Relaxed structures: amorphous Ni82Ta10P8

A learned potential made each cell by melting and quenching, and DFT then relaxed it at 0 K.

A cell of the glass, with its volume free (82 Ni, 8 P and 10 Ta atoms), relaxed in r2SCAN:
100
Lattice="10.4358 0 0 0 10.4358 0 0 0 10.4358" pbc="T T T"
Ni 0.877 1.924 0.027
Ni 9.758 0.151 0.187
P 4.046 6.633 0.232
Ni 9.748 6.912 0.258
Ta 5.623 1.983 0.393
Ni 3.885 4.25 0.39
Ni 7.796 5.781 0.571
Ni 5.848 7.856 0.744
Ni 1.536 6.081 0.826
Ni 2.491 10.425 0.863
Ni 3.368 8.312 1.348
Ni 8.342 8.708 1.261
Ni 0.704 8.845 1.327
Ni 7.669 3.501 1.446
Ni 9.549 2.141 1.686
Ta 1.766 3.505 1.725
Ta 5.814 5.053 1.676
Ni 9.874 4.803 1.765
Ni 4.97 10.269 1.751
Ni 7.509 0.582 2.069
Ni 3.539 1.757 2.141
Ni 1.066 1.017 2.309
Ni 3.463 6.009 2.272
P 9.644 10.235 2.348
P 6.455 8.943 2.61
Ni 7.292 6.931 2.676
Ni 5.946 2.296 2.768
Ta 9.892 7.143 2.815
Ni 4.106 3.852 3.021
Ni 1.933 7.737 3.09
Ni 1.251 5.459 3.189
Ni 3.014 10.065 3.264
P 8.134 2.647 3.399
Ni 4.343 8.03 3.537
Ni 0.076 3.238 3.599
Ni 8.375 4.949 3.631
Ni 8.304 9.237 3.773
Ni 0.635 9.535 3.87
Ni 5.282 5.809 3.968
Ni 9.644 1.041 4.23
Ni 5.441 10.088 4.207
Ni 1.85 1.391 4.4
Ni 4.36 1.933 4.398
Ni 2.219 3.752 4.528
Ni 6.471 3.735 4.644
Ni 6.394 7.796 4.744
Ni 7.163 1.236 4.804
Ta 2.954 6.206 4.889
Ni 8.635 7.079 4.965
Ni 0.175 4.998 5.218
Ni 0.599 7.432 5.158
Ni 2.539 8.689 5.211
Ni 8.766 3.146 5.417
P 6.823 5.778 5.447
Ni 4.337 4.157 5.553
Ni 3.574 0.193 5.701
Ni 9.665 9.304 5.799
Ni 0.548 2.62 6.029
Ni 7.39 9.466 6.095
Ni 4.694 8.442 6.248
Ni 3.023 2.381 6.27
P 5.647 0.234 6.392
Ta 1.048 0.295 6.518
Ni 8.873 1.047 6.52
Ni 5.691 2.38 6.505
Ni 8.58 5.185 6.469
P 0.051 6.311 6.913
Ni 2.213 4.568 6.983
Ni 4.394 5.964 7.007
Ni 2.3 7.061 7.133
Ni 6.358 4.578 7.297
Ni 6.493 7.067 7.271
Ni 8.75 7.628 7.338
Ni 2.896 9.301 7.624
Ni 10.371 4.131 7.694
Ni 0.524 8.506 7.669
Ni 8.161 3.028 7.816
Ni 4.071 1.022 7.932
Ni 6.067 9.382 8.138
Ni 1.835 2.259 8.183
Ta 4.224 3.596 8.293
Ta 8.565 9.982 8.406
Ni 6.423 1.342 8.512
Ni 10.035 1.688 8.469
Ni 8.291 5.613 8.718
Ni 4.472 7.701 8.661
Ni 0.634 6.121 8.932
Ni 3.057 5.766 9.018
Ni 1.364 10.431 9.097
Ni 5.737 5.843 9.442
Ni 7.578 7.798 9.455
Ni 6.74 3.776 9.612
Ni 1.645 4.055 9.675
Ni 2.159 8.104 9.674
P 10.422 8.677 9.716
Ta 4.204 9.879 9.783
Ta 9.518 3.851 9.997
Ni 8.117 1.758 10.096
Ni 3.245 1.979 10.09
Ni 6.737 10.09 10.341

A cell of the glass, with its volume free (82 Ni, 8 P and 10 Ta atoms), relaxed in r2SCAN:
100
Lattice="10.4413 0 0 0 10.4413 0 0 0 10.4413" pbc="T T T"
P 9.946 1.206 0.037
Ni 0.347 5.581 0.085
Ni 9.262 7.74 0.429
Ni 3.722 8.215 0.441
Ni 4.111 1.687 0.484
P 2.864 10.279 0.547
Ni 8.796 4.429 0.69
Ni 7.296 6.208 0.884
Ni 6.622 0.968 0.959
Ta 1.329 7.93 1.04
Ni 8.581 10.047 1.003
Ni 0.495 3.44 1.401
Ta 6.402 3.486 1.384
Ni 4.844 9.964 1.45
Ni 0.854 0.125 1.503
Ni 1.971 5.481 1.711
Ta 3.169 3.379 1.906
Ni 9.234 1.791 1.984
Ni 4.731 5.367 2.054
Ni 5.548 7.726 2.1
Ni 9.582 6.186 2.252
Ni 7.863 8.079 2.282
Ni 3.049 0.675 2.576
Ni 3.181 7.427 2.636
Ni 9.982 8.736 2.578
Ni 5.08 1.734 2.659
Ni 8.758 3.964 2.931
Ni 6.587 10.096 2.97
Ni 1.21 1.908 3.266
Ni 7.283 2.011 3.344
Ta 7.131 5.791 3.334
P 10.177 0.327 3.399
Ni 0.988 6.914 3.528
Ta 0.67 4.352 3.724
Ni 1.616 9.38 3.661
Ni 5.448 3.87 3.9
Ni 3.053 5.235 3.912
Ta 4.467 9.266 3.929
Ni 3.249 2.741 4.2
Ni 4.879 6.637 4.161
Ni 6.827 8.024 4.314
Ni 8.398 10.052 4.318
Ni 9.557 2.286 4.426
Ni 9.284 5.878 4.763
Ni 5.196 1.272 4.893
Ni 2.838 7.712 5.026
Ni 2.807 0.572 5.054
Ni 7.801 3.868 5.062
Ta 9.869 8.254 5.088
Ni 0.049 0.338 5.614
Ni 6.322 9.859 5.634
Ni 7.619 1.472 5.719
Ni 1.308 2.443 5.665
Ni 1.317 5.93 5.75
P 2.579 4.15 5.808
Ni 6.127 5.484 5.8
P 6.007 3.026 5.944
P 1.737 9.307 5.977
Ni 5.175 7.816 6.212
Ni 10.184 4.215 6.31
Ni 3.806 5.885 6.336
Ni 7.698 7.567 6.397
Ni 3.831 2.386 6.489
P 9.574 2.182 6.624
Ni 8.434 9.927 6.827
Ta 4.067 9.95 7.036
Ni 9.935 6.782 7.077
Ta 8.087 5.146 7.206
Ni 1.841 0.642 7.414
Ni 5.84 1.145 7.396
Ni 2.24 7.606 7.393
Ni 0.227 9.145 7.492
Ni 7.735 2.707 7.82
Ni 5.502 3.954 7.788
Ni 6.403 9.117 7.875
Ni 1.12 2.825 8.029
Ni 3.067 4.224 7.96
Ni 0.958 5.293 8.176
Ni 9.838 0.954 8.315
P 4.477 5.809 8.442
Ni 6.509 6.726 8.374
Ni 4.389 7.982 8.623
Ni 8.617 8.371 8.628
Ni 3.559 1.932 8.695
Ni 9.623 3.843 8.922
Ni 0.541 7.453 9.13
Ni 2.34 9.337 9.115
Ni 7.535 0.296 9.168
Ni 8.804 6.086 9.307
Ni 4.931 10.331 9.42
Ni 5.922 2.253 9.509
Ni 6.966 4.515 9.558
Ni 2.658 6.269 9.686
Ni 1.588 1.299 9.89
Ni 10.388 9.601 9.867
Ni 2.013 3.807 10.063
Ni 4.421 4.068 10.145
Ni 8.2 2.38 10.192
Ni 5.171 6.392 10.42
Ta 6.652 8.626 10.411

A cell of the glass, with its volume free (82 Ni, 8 P and 10 Ta atoms), relaxed in r2SCAN:
100
Lattice="10.417 0 0 0 10.417 0 0 0 10.417" pbc="T T T"
Ta 8.972 7.098 0.04
Ni 2.835 1.865 0.057
Ni 2.133 4.753 0.286
P 4.078 5.84 0.338
Ni 6.084 5.085 0.36
Ni 8.427 4.498 0.64
Ni 0.739 0.875 0.757
Ni 3.681 10.132 0.81
Ni 4.287 3.517 0.938
Ni 0.013 8.827 0.858
P 9.129 0.156 1.147
Ni 6.55 2.799 1.38
Ni 0.191 4.211 1.487
Ni 5.875 9.413 1.599
Ni 1.111 6.583 1.679
Ni 6.923 6.96 1.713
Ni 8.863 2.361 1.824
P 2.253 3.089 1.751
Ni 2.136 8.689 1.823
Ni 4.375 7.344 1.931
Ni 9.294 6.117 2.242
Ni 8.439 8.618 2.251
Ta 4.79 1.396 2.401
Ni 3.127 5.154 2.434
Ni 7.449 0.525 2.512
Ni 2.359 0.777 2.557
Ni 7.089 4.814 2.593
Ni 0.536 2.327 2.798
Ni 10.339 10.195 2.988
Ni 5.053 3.761 3.147
Ni 4.012 9.432 3.139
P 5.459 6.11 3.395
Ni 9.071 4.043 3.546
Ni 0.757 5.347 3.64
Ni 10.381 7.802 3.736
Ni 6.133 8.283 3.665
Ni 6.938 2.488 3.828
Ni 2.75 3.066 3.927
Ta 2.653 7.111 3.903
Ta 8.029 6.693 4.212
Ni 1.89 9.388 4.211
Ni 5.852 0.197 4.333
Ni 8.205 9.483 4.414
Ta 9.095 1.417 4.494
Ni 3.509 0.768 4.735
Ni 1.173 1.146 4.701
Ni 4.055 5.087 4.765
Ni 6.519 4.636 4.937
Ni 0.353 3.335 4.977
Ta 4.918 2.616 5.473
Ni 5.531 6.843 5.536
Ni 4.003 8.818 5.488
Ni 10.366 9.748 5.52
Ni 1.931 5.018 5.625
Ni 9.88 5.528 5.704
Ni 8.376 3.391 5.76
Ni 1.245 7.679 5.884
Ni 7.102 1.217 6.08
Ni 9.144 7.854 6.083
Ta 6.645 8.933 6.152
Ni 2.265 2.419 6.341
Ni 3.404 6.659 6.523
Ni 7.603 5.981 6.614
Ni 4.841 0.324 6.696
Ni 10.271 1.644 6.818
Ta 2.085 10.22 6.75
Ni 3.787 4.291 6.99
P 0.631 3.8 7.05
Ni 8.749 10.036 7.117
Ni 6.497 3.844 7.195
Ni 1.075 5.997 7.641
P 9.381 6.465 7.834
Ni 9.075 4.073 7.866
Ni 4.909 8.415 7.864
P 5.921 1.931 8.017
Ta 5.459 6.011 7.968
Ni 2.435 8.162 7.991
Ni 8.254 1.786 8.083
Ni 3.747 2.056 8.074
Ni 7.751 7.984 8.241
Ni 10.41 8.439 8.169
Ni 6.661 10.31 8.402
Ni 1.43 1.274 8.689
Ni 1.973 3.629 8.663
Ni 3.092 5.862 8.833
Ni 3.643 10.283 8.826
Ni 7.677 5.569 9.039
Ni 4.693 3.913 9.128
Ni 9.692 0.087 9.301
Ni 7.037 3.299 9.484
Ni 10.384 5.182 9.624
Ni 1.635 9.584 9.75
Ta 9.922 2.681 9.816
Ni 1.259 7.218 9.874
P 5.374 9.442 9.927
Ni 6.09 7.398 9.964
Ni 5.258 1.389 10.116
Ni 3.619 7.953 10.091
Ni 7.727 1.242 10.378
Ni 7.71 9.237 10.381

A cell of the glass, with its volume free (82 Ni, 8 P and 10 Ta atoms), relaxed in r2SCAN:
100
Lattice="10.4121 0 0 0 10.4121 0 0 0 10.4121" pbc="T T T"
Ni 7.166 4.593 0.122
Ni 0.969 5.721 0.142
Ni 2.828 7.327 0.085
Ni 3.67 1.423 0.157
Ni 9.694 1.542 0.248
Ni 1.524 0.358 0.428
Ni 1.9 3.338 0.392
P 1.15 8.602 0.679
Ni 7.94 8.415 0.851
P 6.958 6.502 1.009
Ni 9.771 9.76 1.029
Ni 9.128 6.169 1.238
Ni 5.647 8.872 1.174
Ni 7.642 0.753 1.449
Ni 5.123 5.022 1.379
Ni 6.37 2.809 1.642
Ni 3.189 9.189 1.709
P 4.165 7.137 1.789
Ni 3.987 3.043 1.873
Ni 2.751 5.36 1.934
Ni 0.624 2.112 2.092
Ni 8.705 3.033 2.102
Ni 0.371 4.537 2.123
Ta 5.084 0.697 2.22
Ni 0.859 7.027 2.207
Ni 2.647 1.022 2.501
Ni 7.324 4.934 2.599
Ni 1.054 9.614 2.795
Ni 7.355 7.306 2.96
Ni 9.371 8.443 2.966
Ta 9.379 0.833 3.234
Ni 7.16 9.635 3.195
Ni 2.201 3.371 3.281
Ni 4.874 8.656 3.389
Ni 5.196 6.272 3.491
Ni 2.874 7.272 3.685
Ni 7.017 1.578 3.766
Ta 5.601 3.704 3.93
Ta 9.376 5.79 3.91
Ni 1.396 5.44 4.113
Ni 10.367 3.329 4.151
Ni 3.871 2.011 4.263
Ni 8.09 3.568 4.519
Ni 1.291 1.26 4.567
Ni 0.673 7.645 4.576
Ta 2.882 9.673 4.579
Ni 5.326 0.123 4.746
Ni 3.609 5.05 4.707
Ni 7.034 5.94 4.908
Ni 10.204 9.722 4.889
Ni 6.487 8.271 5.015
Ni 8.737 7.873 5.219
Ni 7.747 10.231 5.458
Ni 9.252 1.684 5.651
Ni 4.412 7.485 5.662
Ta 1.936 3.485 5.793
Ni 6.355 1.747 6.129
P 5.166 5.479 6.194
Ni 3.237 1.156 6.318
Ni 2.219 7.541 6.317
Ni 4.487 3.321 6.352
Ni 9.565 3.945 6.416
Ni 6.887 4.143 6.397
Ni 0.65 5.738 6.352
Ni 8.596 6.116 6.735
Ni 1.298 9.962 6.665
P 9.476 10.244 6.838
Ta 5.771 9.529 6.988
Ni 0.891 1.807 7.082
Ni 3.128 5.25 7.149
Ni 10.405 7.954 7.101
Ni 6.387 7.025 7.198
Ni 3.44 9.333 7.187
Ni 8.202 8.593 7.593
Ni 7.646 0.658 8.007
Ni 4.857 1.229 8.137
P 6.398 2.817 8.093
Ni 4.104 7.309 8.174
Ni 9.439 2.36 8.306
Ni 3.116 2.924 8.352
Ni 1.058 4.105 8.357
Ni 8.075 4.337 8.378
Ni 5.553 5.025 8.382
Ni 1.69 6.535 8.452
Ni 2.475 0.634 8.561
Ni 9.888 5.839 8.578
Ni 1.697 8.789 8.868
Ni 10.079 10.258 8.888
Ni 7.732 6.628 9.248
Ni 6.483 8.751 9.231
P 0.997 2.018 9.321
Ta 3.394 4.989 9.738
Ta 4.049 9.451 9.694
Ni 9.972 7.829 9.778
Ni 7.591 2.356 9.874
Ni 5.167 3.139 9.951
P 8.109 10.198 9.962
Ni 5.955 0.563 10.153
Ni 5.269 6.848 10.156
Ta 9.654 3.985 10.337

A cell of the glass, with its volume free (82 Ni, 8 P and 10 Ta atoms), relaxed in r2SCAN:
100
Lattice="10.4265 0 0 0 10.4265 0 0 0 10.4265" pbc="T T T"
Ni 0.398 9.842 0.008
Ni 4.422 8.701 0.426
Ni 2.175 7.799 0.492
Ni 6.727 10.285 0.532
Ni 0.68 1.824 0.634
Ni 2.81 4.075 0.62
Ni 8.89 8.441 0.61
P 0.199 6.857 0.736
Ni 7.585 2.141 0.914
Ni 0.11 4.41 0.869
P 4.472 0.39 1
Ni 6.603 7.901 1.241
Ni 2.434 10.169 1.259
P 8.462 4.155 1.433
Ni 5.293 3.951 1.611
Ta 4.235 6.303 1.59
Ni 9.234 0.071 1.724
Ni 3.209 2.07 1.849
Ni 6.958 5.683 1.863
Ni 1.657 5.931 2.205
Ni 0.453 8.591 2.249
Ni 5.626 1.589 2.288
Ni 9.191 6.556 2.274
Ni 9.468 2.319 2.602
Ni 1.267 3.349 2.6
Ni 3.319 8.436 2.711
Ni 5.567 9.594 2.657
P 7.621 1.057 2.885
Ta 1.11 0.76 3.011
Ni 3.387 4.341 3.029
Ni 7.252 3.482 3.117
Ta 8.062 8.613 3.158
Ni 5.617 7.433 3.408
Ni 9.567 4.535 3.52
Ni 3.712 0.393 3.594
Ni 5.501 5.12 3.668
P 1.699 7.478 3.749
Ni 9.266 0.231 4.127
Ni 7.677 6.249 4.13
Ni 5.255 2.832 4.188
Ni 2.763 2.543 4.321
Ni 3.551 6.404 4.29
Ni 10.095 6.841 4.449
Ni 6.194 0.574 4.519
Ni 0.409 2.506 4.743
Ta 1.378 4.817 4.692
Ni 0.706 9.154 4.678
Ta 8.425 2.488 5.194
Ni 6.591 8.624 5.303
Ta 4.043 8.874 5.251
Ni 2.084 0.534 5.367
Ni 6.845 4.377 5.5
Ni 5.637 6.444 5.594
Ni 4.238 1.434 5.739
Ni 9.026 8.676 5.654
Ta 4.164 4.151 5.903
Ni 9.472 4.916 5.868
Ni 1.868 7.193 5.863
Ni 7.793 0.067 6.146
Ni 10.285 0.663 6.187
Ni 7.884 6.665 6.438
Ni 6.399 2.146 6.522
Ni 2.261 2.679 6.839
Ni 5.479 10.241 6.843
Ni 3.79 6.386 6.924
Ni 10.203 7.152 6.986
Ni 10.352 3.093 7.097
Ni 1.512 5.081 7.107
Ta 1.283 9.276 7.18
Ni 3.113 0.493 7.512
Ni 5.955 7.717 7.549
Ni 7.97 3.731 7.563
Ni 8.698 1.474 7.665
Ni 5.728 4.887 7.826
Ni 3.867 8.679 7.785
Ni 4.583 2.402 7.979
Ni 9.48 9.583 7.994
Ni 2.027 7.193 8.204
Ni 3.336 4.403 8.446
Ni 9.92 5.208 8.406
P 7.761 5.682 8.385
Ni 7.193 10.046 8.428
Ni 0.586 1.084 8.556
Ni 8.133 7.769 8.764
Ni 6.825 1.898 8.957
Ni 1.206 3.496 9.144
Ni 4.866 0.135 9.207
Ni 0.07 7.77 9.262
Ni 3.909 6.678 9.448
Ni 2.465 9.586 9.377
Ta 9.281 2.945 9.585
P 6.168 8.582 9.562
Ta 2.762 1.706 9.666
Ni 6.251 6.414 9.835
Ni 8.851 0.547 9.89
Ni 1.559 5.71 9.881
P 4.777 4.64 9.982
Ni 6.952 4.117 10.056
Ni 5.068 2.331 10.395
Ni 8.706 5.906 10.41

A cell of the glass, with its volume free (82 Ni, 8 P and 10 Ta atoms), relaxed in r2SCAN:
100
Lattice="10.4285 0 0 0 10.4285 0 0 0 10.4285" pbc="T T T"
Ni 3.159 1.81 0.028
Ni 4.583 5.925 0.042
P 7.946 8.754 0.108
Ni 1.334 3.355 0.159
Ta 10.071 5.295 0.164
Ni 5.933 7.824 0.359
Ni 10.018 10.086 0.423
Ni 7.583 0.323 0.86
Ni 3.729 3.869 1.031
Ni 9.708 7.717 0.96
Ni 7.678 2.773 1.15
Ta 5.376 1.672 1.253
Ta 6.817 5.1 1.298
Ni 3.506 8.06 1.392
Ta 1.283 1.196 1.496
P 3.188 5.901 1.726
Ni 1.422 9.162 1.727
Ni 3.625 0.038 1.763
Ni 10.025 3.428 1.84
Ni 1.175 6.65 1.854
Ni 7.482 7.378 2.109
Ni 5.904 9.476 2.223
Ni 9.306 1.273 2.361
Ni 8.654 9.385 2.436
Ni 1.636 4.394 2.545
Ni 9.261 5.638 2.52
Ni 5.185 6.707 2.495
Ni 3.069 2.399 2.766
Ni 5.882 3.315 3.016
P 0.097 8.138 3.08
Ni 7.075 1.147 3.159
Ni 4.056 4.632 3.228
Ni 8.192 3.444 3.336
Ni 2.256 0.118 3.661
Ni 7.017 5.588 3.748
Ni 3.975 8.857 3.696
Ni 4.721 1.232 3.818
Ni 0.847 2.05 3.79
Ni 2.872 6.696 3.803
Ni 10.34 10.143 3.951
Ni 8.782 7.565 4.153
Ni 6.304 7.908 4.248
Ni 10.206 4.008 4.295
Ni 0.522 6.316 4.273
P 5.775 9.992 4.391
Ni 7.937 9.89 4.664
Ni 4.94 5.999 4.861
Ni 1.603 8.526 4.888
Ni 9.207 1.634 5.018
Ta 2.355 4.311 5.017
Ni 2.848 1.839 5.139
Ni 6.94 2.606 5.12
P 8.783 5.531 5.089
Ni 4.761 3.424 5.187
Ni 3.394 9.992 5.715
Ni 1.023 0.351 5.999
Ni 3.957 7.781 6.041
Ni 6.775 5.13 6.111
Ni 0.843 2.767 6.241
Ni 2.076 6.443 6.206
Ni 7.78 7.528 6.199
Ni 5.132 1.139 6.286
Ni 0.106 5.041 6.362
Ni 10.246 7.424 6.374
Ni 6.178 9.281 6.367
Ta 9.339 9.677 6.616
Ni 8.577 3.508 6.67
Ni 7.593 1.162 6.85
P 5.755 7.009 6.933
Ni 4.333 5.146 6.972
Ni 3.467 2.823 7.085
Ta 1.794 8.663 7.505
Ni 9.764 1.601 7.584
Ta 6.021 3.263 7.567
Ni 2.747 0.594 7.687
Ni 2.008 4.525 7.685
Ta 8.639 5.896 7.832
Ni 4.377 9.263 7.986
P 6.243 0.104 8.162
Ni 0.694 6.319 8.372
Ni 3.213 6.718 8.379
Ni 10.259 3.938 8.487
Ni 6.947 8.227 8.482
Ni 1.528 2.25 8.571
Ni 6.135 5.653 8.642
Ni 4.644 1.517 8.748
Ni 0.583 10.399 8.741
Ni 9.623 8.173 8.802
Ni 8.418 10.304 8.907
Ni 3.696 3.928 9.112
Ni 7.023 1.771 9.41
Ni 7.98 4.079 9.454
P 3.995 8.146 9.769
Ni 2.692 9.937 9.944
Ta 9.53 2.045 10.045
Ni 1.379 7.904 10.025
Ni 5.709 3.616 10.133
Ni 7.962 6.578 10.099
Ni 2.133 5.541 10.21
Ni 5.345 10.08 10.177
